Relaxed crystal structures

ZrPtGe (Pnma), relaxed in r2SCAN+D4:
{"group": "Pnma", "cell": {"a": 6.678, "b": 3.978, "c": 7.685}, "sites": [["Zr", "4c", 0.0273, 0.25, 0.683], ["Pt", "4c", 0.1443, 0.25, 0.0641], ["Ge", "4c", 0.7542, 0.25, 0.121]]}

HfPtGe (Pnma), relaxed in r2SCAN+D4:
{"group": "Pnma", "cell": {"a": 6.615, "b": 3.956, "c": 7.651}, "sites": [["Hf", "4c", 0.0289, 0.25, 0.6829], ["Pt", "4c", 0.1439, 0.25, 0.065], ["Ge", "4c", 0.7506, 0.25, 0.1213]]}

HfPtGe (Pnma), relaxed in vdW-DF-cx:
{"group": "Pnma", "cell": {"a": 6.581, "b": 3.948, "c": 7.65}, "sites": [["Hf", "4c", 0.0298, 0.25, 0.6834], ["Pt", "4c", 0.1441, 0.25, 0.0643], ["Ge", "4c", 0.7496, 0.25, 0.1215]]}

TaRhGe (Pnma), relaxed in r2SCAN+D4:
{"group": "Pnma", "cell": {"a": 6.416, "b": 3.82, "c": 7.411}, "sites": [["Ta", "4c", 0.028, 0.25, 0.6779], ["Rh", "4c", 0.1436, 0.25, 0.0631], ["Ge", "4c", 0.7598, 0.25, 0.1241]]}

Zr2Pt2GeSi (P21/m), relaxed in r2SCAN+D4:
{"group": "P2_1/m", "cell": {"a": 6.651, "b": 3.935, "c": 7.627, "beta": 90.71}, "sites": [["Zr", "2e", 0.0247, 0.25, 0.6776], ["Zr", "2e", 0.5262, 0.25, 0.8178], ["Pt", "2e", 0.1488, 0.25, 0.074], ["Pt", "2e", 0.6425, 0.25, 0.4441], ["Ge", "2e", 0.7578, 0.25, 0.124], ["Si", "2e", 0.2619, 0.25, 0.3811]]}

ScAuGe (Pnma), relaxed in r2SCAN+D4:
{"group": "Pnma", "cell": {"a": 6.783, "b": 4.079, "c": 7.802}, "sites": [["Sc", "4c", 0.0299, 0.25, 0.6843], ["Au", "4c", 0.1482, 0.25, 0.0611], ["Ge", "4c", 0.7396, 0.25, 0.122]]}

ScHfPt2GeAs (P21/m), relaxed in r2SCAN+D4:
{"group": "P2_1/m", "cell": {"a": 6.668, "b": 3.951, "c": 7.649, "beta": 89.22}, "sites": [["Sc", "2e", 0.0331, 0.25, 0.6849], ["Hf", "2e", 0.5301, 0.25, 0.8172], ["Pt", "2e", 0.1446, 0.25, 0.0597], ["Pt", "2e", 0.6439, 0.25, 0.4315], ["Ge", "2e", 0.7508, 0.25, 0.1196], ["As", "2e", 0.2419, 0.25, 0.3747]]}

Hf2IrAuGe2 (P21/m), relaxed in r2SCAN:
{"group": "P2_1/m", "cell": {"a": 6.673, "b": 4.004, "c": 7.688, "beta": 92.19}, "sites": [["Hf", "2e", 0.0291, 0.25, 0.6713], ["Hf", "2e", 0.5224, 0.25, 0.8038], ["Au", "2e", 0.1486, 0.25, 0.065], ["Ir", "2e", 0.6389, 0.25, 0.4374], ["Ge", "2e", 0.7419, 0.25, 0.1291], ["Ge", "2e", 0.2591, 0.25, 0.3882]]}

Zr2IrPtGeAs (P21/m), relaxed in r2SCAN+D4:
{"group": "P2_1/m", "cell": {"a": 6.654, "b": 3.968, "c": 7.623, "beta": 90.45}, "sites": [["Zr", "2e", 0.0285, 0.25, 0.6788], ["Zr", "2e", 0.5253, 0.25, 0.8131], ["Pt", "2e", 0.1439, 0.25, 0.0623], ["Ir", "2e", 0.6424, 0.25, 0.4349], ["Ge", "2e", 0.7536, 0.25, 0.1229], ["As", "2e", 0.2577, 0.25, 0.3815]]}

HfZrPt2GeSi (P21/m), relaxed in r2SCAN+D4:
{"group": "P2_1/m", "cell": {"a": 6.623, "b": 3.92, "c": 7.611, "beta": 90.7}, "sites": [["Hf", "2e", 0.0249, 0.25, 0.6761], ["Zr", "2e", 0.5269, 0.25, 0.8178], ["Pt", "2e", 0.146, 0.25, 0.0752], ["Pt", "2e", 0.6442, 0.25, 0.4441], ["Ge", "2e", 0.7571, 0.25, 0.1247], ["Si", "2e", 0.2593, 0.25, 0.3812]]}

GeSb2Po2Te2 (R-3m), relaxed in r2SCAN+rVV10:
{"group": "R-3m", "cell": {"a": 4.314, "c": 41.388}, "sites": [["Ge", "3a", 0, 0, 0], ["Sb", "6c", 0, 0, 0.421], ["Te", "6c", 0, 0, 0.2935], ["Po", "6c", 0, 0, 0.1311]]}

GeSb2Po2Te2 (R-3m), relaxed in r2SCAN+D4:
{"group": "R-3m", "cell": {"a": 4.325, "c": 41.874}, "sites": [["Ge", "3a", 0, 0, 0], ["Sb", "6c", 0, 0, 0.4248], ["Po", "6c", 0, 0, 0.2916], ["Te", "6c", 0, 0, 0.1315]]}

GaGePo (R-3m), relaxed in r2SCAN+rVV10:
{"group": "R-3m", "cell": {"a": 4.13, "c": 35.462}, "sites": [["Ga", "6c", 0, 0, 0.254], ["Ge", "6c", 0, 0, 0.3225], ["Po", "6c", 0, 0, 0.1172]]}

ScZrPt2GeAs (P21/m), relaxed in r2SCAN+D4:
{"group": "P2_1/m", "cell": {"a": 6.705, "b": 3.965, "c": 7.661, "beta": 89.21}, "sites": [["Sc", "2e", 0.0324, 0.25, 0.6841], ["Zr", "2e", 0.5299, 0.25, 0.8158], ["Pt", "2e", 0.1425, 0.25, 0.0585], ["Pt", "2e", 0.65, 0.25, 0.4329], ["Ge", "2e", 0.7532, 0.25, 0.1193], ["As", "2e", 0.2436, 0.25, 0.3741]]}
